Relaxed structures: amorphous Ge35Sb26S39

A learned potential made each cell by melting and quenching, and DFT then relaxed it at 0 K.

A cell of the glass, with its volume free (35 Ge, 39 S and 26 Sb atoms), relaxed in r2SCAN+rVV10:
100
Lattice="13.7839 0 0 0 13.7839 0 0 0 13.7839" pbc="T T T"
S 7.807 1.713 0.22
S 10.859 8.48 0.187
S 12.937 2.292 0.414
Sb 3.363 9.357 0.622
Sb 4.293 12.912 0.753
S 3.373 6.903 0.933
Ge 0.661 10.041 0.949
S 10.88 11.968 1.161
Ge 5.78 1.409 1.3
S 8.626 5.546 1.454
S 0.035 7.659 1.473
Sb 4.78 3.962 1.684
Ge 10.413 9.891 1.841
Ge 11.34 2.944 1.872
Ge 9.227 1.675 1.993
S 2.642 0.758 2.343
Ge 10.713 5.394 2.439
Ge 7.478 11.631 2.359
S 8.355 9.565 2.637
Ge 9.491 13.083 2.582
Ge 1.909 7.006 2.671
Ge 7.103 4.645 2.835
S 1.089 4.891 3.01
S 4.391 9.335 2.968
Sb 0.61 13.274 2.959
S 1.228 10.763 3.143
Ge 12.348 7.368 3.233
S 6.462 0.873 3.45
S 12.423 1.901 3.624
S 11.595 9.427 3.646
Sb 5.144 11.66 3.727
Ge 7.983 2.596 3.936
Ge 4.115 3.156 4.199
S 6.644 6.414 4.159
Ge 3.974 0.692 4.393
Ge 2.412 8.988 4.383
S 10.128 4.938 4.615
S 10.293 12.764 4.647
S 1.242 0.328 5.208
Sb 1.841 4.078 5.21
Ge 11.284 0.882 5.349
Ge 8.805 7.017 5.412
Ge 12.418 4.585 5.482
Sb 6.645 9.381 5.498
Sb 13.521 7.206 5.649
S 5.66 3.478 5.834
S 3.11 6.092 5.959
Ge 9.182 2.061 6.083
S 13.225 11.495 6.106
Ge 6.49 12.863 6.152
Ge 5.722 5.75 6.305
S 7.944 11.126 6.53
Ge 13.293 13.676 6.632
Sb 3.039 11.298 6.846
S 7.731 0.772 7.28
Sb 11.354 8.008 7.318
S 8.228 5.801 7.396
Sb 11.292 10.869 7.546
Sb 3.336 1.436 7.608
Ge 9.513 3.958 7.649
S 11.706 4.378 7.7
Sb 4.759 9.152 7.667
Ge 4.724 13.001 7.96
Sb 3.335 5.931 8.525
Sb 1.69 8.256 8.669
S 10.824 0.706 8.817
Ge 8.949 13.098 8.871
Sb 0.793 0.423 9.021
S 4.861 2.758 9.009
S 1.428 4.385 9.003
Ge 1.454 11.588 8.974
Sb 12.984 7.201 9.64
Ge 9.155 9.734 9.571
Sb 6.366 10.338 9.707
Ge 12.931 10.99 9.704
S 8.922 3.593 9.806
Ge 10.842 5.193 10.522
S 12.434 3.186 10.551
S 7.81 0.277 10.696
Sb 4.923 12.7 10.678
Ge 10.249 1.81 10.79
S 9.12 7.704 10.809
Sb 5.558 8.033 11.119
S 12.795 9.188 11.072
Ge 2.67 11.312 11.097
Ge 1.969 4.159 11.183
Sb 12.771 13.123 11.341
Sb 4.623 2.355 11.403
Sb 2.734 8.641 11.382
S 4.034 4.87 11.631
S 9.728 10.901 11.551
S 2.184 1.963 11.678
Ge 8.963 13.141 12.501
Ge 12.675 3.88 12.646
S 0.679 5.249 12.632
Ge 9.079 8.974 12.652
S 10.81 4.991 12.925
Sb 1.238 12.613 12.955
Sb 6.778 11.768 13.564
Sb 6.559 8.911 13.7

A cell of the glass, with its volume free (35 Ge, 39 S and 26 Sb atoms), relaxed in r2SCAN+rVV10:
100
Lattice="13.8978 0 0 0 13.8978 0 0 0 13.8978" pbc="T T T"
Ge 3.024 1.855 0.068
Sb 1.781 7.565 0.204
Sb 12.979 2.963 0.252
S 11.28 5.709 0.392
S 9.402 8.959 0.516
S 3.769 8.982 0.608
Ge 3.038 11.887 0.709
Ge 11.297 7.916 0.75
S 1.784 0.128 1.097
Ge 8.744 3.099 1.082
Ge 10.365 11.647 1.208
Sb 7.037 1.032 1.326
Sb 1.46 3.712 1.668
S 6.723 8.803 1.878
Ge 10.997 2.52 2.047
Ge 5.04 4.531 2.037
S 13.001 11.159 2.017
Sb 7.654 5.112 2.509
Ge 4.657 8.511 2.648
Sb 10.395 0.06 2.768
Sb 1.193 6.401 2.785
S 11.914 7.881 2.904
S 2.211 11.391 2.91
Ge 0.468 9.593 3.082
Sb 4.79 2.154 3.21
Ge 3.84 6.275 3.233
Ge 8.199 7.827 3.293
Ge 10.22 9.397 3.667
Sb 13.091 0.136 3.751
S 5.334 12.19 3.787
S 11.422 3.782 3.923
Sb 1.937 2.103 4.023
Ge 3.918 10.468 4.133
Sb 7.65 11.649 4.525
S 7.905 3.987 4.669
Sb 7.785 0.655 4.819
Ge 11.91 1.981 5.205
S 6.957 7.645 5.194
Ge 5.793 3.488 5.365
Ge 4.251 5.438 5.489
Sb 1.849 4.399 5.753
Sb 13.703 10.196 5.753
S 2.556 13.245 5.823
S 10.359 8.786 5.95
Ge 12.732 12.681 6.014
Ge 2.342 11.012 6.173
Ge 9.98 0.843 6.251
Ge 8.251 8.844 6.602
S 10.539 12.567 6.567
S 7.209 10.837 6.8
S 12.891 6.019 7.022
Sb 5.974 1.362 7.053
S 13.14 2.462 7.103
S 2.004 7.733 7.072
Sb 4.445 7.359 7.315
S 9.661 4.365 7.585
Ge 13.564 0.335 7.854
Sb 2.363 0.57 7.946
Ge 9.589 2.195 8.287
Ge 0.87 6.218 8.338
Ge 13.177 8.905 8.512
Sb 2.244 3.98 8.637
Ge 11.36 5.445 8.58
S 8.033 7.923 8.636
Ge 2.502 10.9 8.683
S 7.437 1.92 8.964
Sb 4.88 5.116 9.048
Ge 10.174 7.512 9.378
S 11.171 9.497 9.508
S 3.24 12.844 9.511
S 0.421 10.749 9.639
S 12.529 0.161 9.894
S 3.556 9.393 9.975
S 8.677 11.998 10.048
Sb 6.54 10.78 10.075
Ge 11.208 1.978 10.174
S 0.199 7.171 10.254
Sb 12.599 4.241 10.618
Ge 1.502 9.148 11.216
Sb 4.808 6.856 11.372
S 9.482 7.012 11.463
Ge 7.818 13.565 11.593
S 5.533 12.39 11.715
S 1.902 1.777 11.944
S 7.069 9.314 12.021
S 10.246 1.396 12.145
Ge 10.62 5.21 12.159
Ge 9.453 10.274 12.19
Sb 8.649 3.377 12.323
Sb 2.633 5.274 12.499
S 6.518 5.742 12.82
Sb 5.571 1.702 12.911
S 1.344 11.302 12.997
S 11.577 12.059 13.043
Sb 0.15 0.457 13.067
S 12.76 8.64 13.103
Ge 4.94 4.278 13.523
Ge 6.235 10.971 13.581
S 8.424 12.122 13.556
Ge 13.214 10.743 13.754

A cell of the glass, with its volume free (35 Ge, 39 S and 26 Sb atoms), relaxed in r2SCAN+rVV10:
100
Lattice="13.9077 0 0 0 13.9077 0 0 0 13.9077" pbc="T T T"
Sb 8.051 6.292 0.247
Ge 8.349 13.256 0.291
S 5.161 8.993 0.442
Ge 0.592 12.808 0.359
S 4.479 2.014 0.557
S 3.739 12.5 0.568
S 4.27 5.336 0.688
Ge 10.932 9.543 0.901
Ge 3.303 7.419 1.04
Sb 0.787 2.769 1.25
S 10.682 3.933 1.303
Ge 7.052 8.309 1.698
Ge 3.986 10.568 1.75
Ge 4.861 0.153 1.772
S 12.561 8.336 1.943
S 7.033 0.035 2.113
S 0.361 5.046 2.055
Sb 8.818 10.343 2.322
Ge 9.559 5.612 2.4
Sb 1.493 9.71 2.367
S 13.126 1.355 2.506
Ge 11.397 2.678 2.962
S 5.519 11.143 3.29
Sb 0.887 12.357 3.298
Ge 11.236 7.208 3.405
S 3.762 7.581 3.371
Sb 5.701 4.446 3.636
Ge 5.953 7.106 3.607
S 9.839 1.232 3.658
Ge 13.046 5.581 3.955
Sb 12.007 12.402 3.974
Ge 3.911 0.331 4.133
S 2.392 2.015 4.33
Sb 8.396 4.236 4.431
Ge 9.643 8.846 4.481
S 12.081 3.742 4.842
Ge 7.174 12.827 5.043
S 5.875 1.058 5.188
Ge 2.757 12.307 5.238
Sb 4.503 10.259 5.381
S 0.627 6.241 5.506
Sb 7.062 8.427 5.724
Ge 12.503 0.358 5.884
Sb 10.947 10.638 6.02
Sb 10.151 1.78 6.064
Sb 4.209 5.054 6.053
Ge 8.229 6.09 6.274
Sb 13.66 9.796 6.329
Sb 0.981 1.701 6.397
S 5.825 11.825 6.747
S 8.81 13.657 6.764
S 10.339 6.449 7.021
Ge 5.147 0.825 7.449
Sb 2.282 13.321 7.643
Sb 13.496 5.574 7.654
Sb 5.086 7.705 7.884
S 12.17 13.39 7.949
Ge 13.901 11.975 7.981
Sb 4.747 3.369 8.19
Sb 8.504 10.034 8.317
Ge 7.496 0.778 8.403
Sb 6.8 5.48 8.477
Ge 13.527 8.204 8.462
S 1.86 5.248 8.739
Ge 9.729 7.738 8.783
S 8.694 2.428 9.348
S 1.605 8.652 9.491
Ge 2.091 2.937 9.682
S 13.596 2.672 9.906
Ge 11.699 8.412 10.027
S 5.065 11.134 10.015
S 8.087 13.115 10.035
S 8.376 6.563 10.161
Sb 6.547 8.987 10.158
S 13.677 11.546 10.217
Ge 1.799 6.697 10.53
Sb 10.526 10.705 10.68
S 4.885 0.574 11.059
Ge 9.404 1.021 11.079
S 11.047 4.806 11.164
S 3.938 6.837 11.236
Sb 1.992 11.937 11.201
Ge 6.154 12.624 11.193
Ge 13.067 3.975 11.633
Ge 12.912 0.455 11.74
S 5.973 3.967 11.768
Ge 11.751 6.857 11.889
S 2.382 3.542 11.985
S 8.936 9.478 12.136
S 1.372 0.18 12.27
Ge 4.061 4.937 12.417
Ge 5.776 1.918 12.637
Sb 0.321 6.133 12.693
S 7.954 1.509 12.995
Ge 12.107 10.863 13.033
S 6.787 11.871 13.126
S 12.846 2.422 13.302
Ge 10.025 7.865 13.317
Sb 0.824 10.129 13.379
S 12.162 13.043 13.794

A cell of the glass, with its volume free (35 Ge, 39 S and 26 Sb atoms), relaxed in r2SCAN+rVV10:
100
Lattice="13.8212 0 0 0 13.8212 0 0 0 13.8212" pbc="T T T"
Sb 3.667 8.757 0.112
S 1.196 12.049 0.238
Sb 7.2 5.139 0.338
Sb 2.582 1.397 0.576
Ge 3.648 3.865 0.795
S 4.961 12.172 0.823
Sb 9.703 7.792 0.939
Ge 7.241 11.421 1.034
S 10.048 0.002 1.27
Ge 8.363 1.491 1.43
S 7.02 9.233 1.519
S 5.696 3.79 1.77
Sb 2.895 10.947 1.759
Ge 13.655 1.856 1.911
Sb 9.34 3.949 1.885
S 12.916 4.07 1.895
Sb 2.365 5.921 2.009
Ge 4.972 0.436 2.108
Ge 10.387 10.157 2.481
Ge 8.908 12.448 2.758
S 12.703 10.973 2.984
S 7.139 0.497 3.073
Ge 5.374 9.543 3.194
S 12.905 7.191 3.325
Ge 0.25 5.123 3.509
S 12.005 0.899 3.722
S 1.374 2.136 3.709
Ge 0.547 9.091 3.772
S 3.871 13.576 4.025
Ge 3.926 6.365 4.111
S 5.883 7.437 4.184
Sb 10.543 6.915 4.357
S 9.822 9.235 4.501
S 6.667 10.971 4.533
Ge 10.195 13.606 4.741
S 4.38 4.357 4.99
Ge 13.777 1.08 5.055
Ge 12.867 11.478 5.177
S 8.065 4.793 5.31
S 2.256 7.434 5.272
Ge 4.999 12.187 5.341
Ge 10.095 3.632 5.44
S 0.706 12.909 5.675
S 8.995 1.476 5.887
Ge 0.276 4.4 5.985
S 13.64 9.556 5.953
S 3.323 10.933 6.082
Sb 5.594 1.792 6.213
S 11.041 12.131 6.283
Ge 2.712 4 6.454
S 13.359 2.406 6.788
S 3.25 1.95 7.137
S 5.839 13.312 7.098
Sb 11.151 7.521 7.166
Sb 5.607 7.391 7.322
S 7.779 8.663 7.308
Ge 7.271 5.123 7.416
Ge 1.694 7.026 7.436
Ge 13.282 5.963 7.805
Ge 4.381 9.901 7.812
S 10.572 3.778 7.89
Ge 9.234 1.829 8.229
S 3.162 5.468 8.191
Ge 9.469 5.75 8.296
S 2.217 9 8.511
Sb 8.699 12.335 8.505
Ge 11.507 0.515 8.738
Sb 6.692 2.837 8.698
Ge 8.326 9.729 9.209
S 5.259 7.397 9.911
S 10.729 12.374 9.952
Sb 4.919 11.477 10.142
S 12.432 8.796 10.184
S 7.51 13.55 10.287
Sb 1.432 13.534 10.359
S 11.755 1.983 10.518
Sb 13.555 4.896 10.479
Ge 3.025 8.08 10.45
Ge 10.201 8.703 10.519
Sb 3.046 2.98 10.585
Sb 9.151 6.274 10.885
Sb 6.554 9.324 11.169
Ge 1.685 6.371 11.703
Ge 3.29 10.145 11.721
Ge 9.332 13.437 11.784
Sb 3.819 0.543 11.913
Ge 1.224 11.39 11.876
Sb 13.144 0.69 12.102
Sb 8.012 3.185 12.083
Ge 11.354 5.441 12.066
Ge 13.29 9.692 12.115
Sb 4.046 5.081 12.261
Sb 0.881 3.055 12.538
S 8.258 11.223 12.583
Ge 9.913 9.611 12.799
S 11.714 10.864 13.24
S 7.147 1.215 13.341
Sb 10.682 3.124 13.27
S 11.816 6.973 13.648
Sb 0.849 7.948 13.734

A cell of the glass, with its volume free (35 Ge, 39 S and 26 Sb atoms), relaxed in r2SCAN+rVV10:
100
Lattice="13.8228 0 0 0 13.8228 0 0 0 13.8228" pbc="T T T"
Sb 12.17 2.772 0.068
S 4.113 7.136 0.112
Ge 11.85 10.968 0.141
Sb 2.787 3.31 0.228
Sb 7.344 4.725 0.38
S 0.357 13.808 0.797
Sb 8.271 1.991 0.878
Ge 5.808 8.16 1.033
Sb 8.245 12.54 1.326
Ge 1.465 1.693 1.894
S 5.429 4.373 1.939
Sb 1.353 5.812 1.908
S 1.867 9.64 1.982
S 5.365 10.243 1.954
Sb 5.746 1.949 2.243
Sb 10.578 6.467 2.334
S 8.97 10.348 2.435
S 12.168 11.046 2.37
Sb 13.421 3.518 2.585
Ge 13.062 13.06 2.569
S 6.713 7.39 2.92
S 3.988 12.716 2.963
Ge 9.842 2.07 3.148
Sb 13.176 7.452 3.301
Ge 7.114 9.598 3.297
S 11.83 0.926 3.473
Ge 3.376 10.454 3.564
Ge 2.395 0.249 3.699
Ge 10.388 4.393 4.093
S 0.713 12.636 4.209
S 7.996 4.59 4.368
Sb 2.869 5.162 4.358
S 8.636 1.071 4.783
Sb 6.621 2.397 5.05
Ge 0.455 5.958 5.238
S 9.14 7.708 5.175
S 6.645 10.237 5.376
S 3.017 1.472 5.494
Sb 4.644 7.292 5.548
Sb 13.702 3.418 5.809
Ge 7.35 6.325 5.757
S 10.182 11.058 5.952
S 5.982 13.541 6.008
Sb 13.249 10.212 6.15
Ge 8.585 9.527 6.291
Ge 11.257 4.188 6.521
S 11.078 0.413 6.665
S 1.688 9.039 6.754
S 2.812 12.029 6.866
Ge 3.946 0.048 7.014
Ge 13.519 13.784 6.984
Ge 0.336 7.239 7.325
S 12.187 8.336 7.373
Ge 9.677 12.657 7.511
S 4.083 6.106 7.649
Ge 10.274 2.292 7.749
S 8.141 5.592 7.771
Ge 7.394 13.605 7.807
S 13.299 11.723 8.034
Sb 1.546 3.559 8.174
S 4.785 9.646 8.324
Sb 7.67 2.341 8.351
S 8.293 9.414 8.494
Ge 2.557 10.457 8.701
S 4.177 1.38 8.799
Ge 11.764 5.145 8.884
Ge 13.735 1.582 8.96
Ge 4.615 7.651 9.188
Ge 8.28 7.272 9.251
S 6.306 12.465 9.352
Sb 0.422 5.809 9.538
S 10.592 12.756 9.532
Sb 11.572 2.713 10.011
Ge 10.444 6.65 10.46
S 6.384 7.006 10.463
S 2.929 7.62 10.681
Ge 3.423 0.654 10.872
S 13.304 9.492 10.881
Ge 0.975 0.857 11.04
Sb 8.312 1.874 11.143
Sb 9.334 11.463 11.196
S 3.734 12.301 11.321
S 13.473 12.85 11.274
Ge 7.307 13.194 11.295
Sb 6.126 3.661 11.765
Sb 6.281 9.896 11.804
Ge 11.914 8.109 11.928
Sb 0.618 3.211 12.209
S 9.756 5.38 12.212
Ge 3.833 8.813 12.385
Ge 0.029 11.002 12.499
Ge 4.61 1.734 12.852
S 13.152 6.556 12.997
Ge 6.245 12.139 13.302
Sb 10.417 13.067 13.29
S 7.464 8.494 13.459
S 10.751 9.032 13.634
Sb 2.431 10.75 13.72
Ge 3.957 13.121 13.69
Ge 11.439 5.321 13.819

A cell of the glass, with its volume free (35 Ge, 39 S and 26 Sb atoms), relaxed in r2SCAN+rVV10:
100
Lattice="13.8251 0 0 0 13.8251 0 0 0 13.8251" pbc="T T T"
Sb 11.887 9.511 0.063
Sb 0.539 13.024 0.329
Ge 6.681 11.873 0.396
S 5.516 2.379 0.549
S 7.55 9.894 0.801
Ge 3.125 13.245 0.844
Ge 1.694 3.572 0.851
Sb 0.742 10.199 1.01
Ge 3.444 1.793 1.286
S 0.49 6.433 1.31
Ge 5.711 4.362 1.569
Ge 11.859 3.427 1.737
Sb 10.421 11.598 1.737
S 4.178 10.056 2.044
S 7.89 4.661 2.275
S 0.043 2.727 2.404
S 6.181 12.78 2.406
S 10.406 1.836 2.457
S 11.1 5.341 2.647
Ge 3.484 7.809 2.935
Ge 12.935 6.584 3.018
Ge 6.441 9.863 3.045
Sb 3.495 4.538 3.101
S 5.883 7.474 3.308
Sb 9.796 9.254 3.289
Sb 3.307 12.062 3.281
Sb 12.502 12.997 3.269
Ge 8.722 2.965 3.41
Ge 8.228 13.307 3.358
S 3.476 2.117 3.524
Ge 12.428 8.861 3.904
Sb 0.565 10.875 3.94
S 7.244 1.492 4.119
S 0.498 5.433 4.495
S 2.677 8.569 4.959
Ge 12.847 3.56 5.126
Ge 7.246 7.032 5.217
S 7.625 11.972 5.34
S 9.624 3.656 5.441
Ge 4.699 9.828 5.354
Ge 9.602 10.738 5.482
S 6.173 4.942 5.736
Ge 11.308 12.509 5.657
S 12.018 8.283 6.076
S 4.526 1.441 6.535
S 0.485 2.41 6.504
Ge 10.11 5.944 6.53
Ge 7.695 3.591 6.642
Sb 0.096 6.807 6.579
S 10.112 0.337 6.703
S 5.806 8.258 6.817
S 4.348 11.344 7.11
S 12.885 11.751 7.086
S 12.18 5.093 7.231
Ge 8.109 13.249 7.282
Ge 6.576 1.497 7.386
S 9.419 9.677 7.453
Sb 3.732 5.473 7.735
Sb 12.414 2.077 8.072
Ge 3.903 2.772 8.292
Ge 5.774 10.11 8.283
S 8.756 4.732 8.385
Sb 2.044 9.052 8.615
Ge 8.043 11.099 8.567
Ge 13.187 13.409 8.584
S 1.657 13.506 8.56
S 5.931 2.498 9.365
Sb 1.442 6.241 9.36
Ge 2.11 1.662 9.601
Ge 5.258 6.437 9.773
Sb 7.884 7.262 9.94
S 8.33 0.616 10.159
Sb 0.13 3.225 10.235
Sb 4.369 8.906 10.247
Sb 9.916 3.413 10.335
S 11.142 5.565 10.619
Ge 12.505 12.326 10.74
Ge 8.961 10.696 10.809
S 5.347 12.721 10.781
Sb 11.519 9.786 10.915
Sb 0.865 9.525 11.179
Ge 6.288 0.948 11.463
S 7.408 9.221 11.527
Sb 1.263 12.359 11.485
S 2.895 1.538 11.732
Sb 4.614 4.689 11.685
Ge 9.12 12.997 11.696
S 8.158 3.725 11.981
Sb 1.996 5.877 12.146
S 11.242 13.679 12.063
Ge 7.969 5.958 12.276
Ge 0.785 1.99 12.676
Sb 4.43 11.687 12.815
Ge 11.416 5.668 12.863
Sb 2.856 8.582 12.982
Ge 13.355 7.182 13.182
S 11.673 3.445 13.344
S 9.567 6.684 13.644
S 8.033 13.603 13.574
Sb 5.729 6.417 13.653
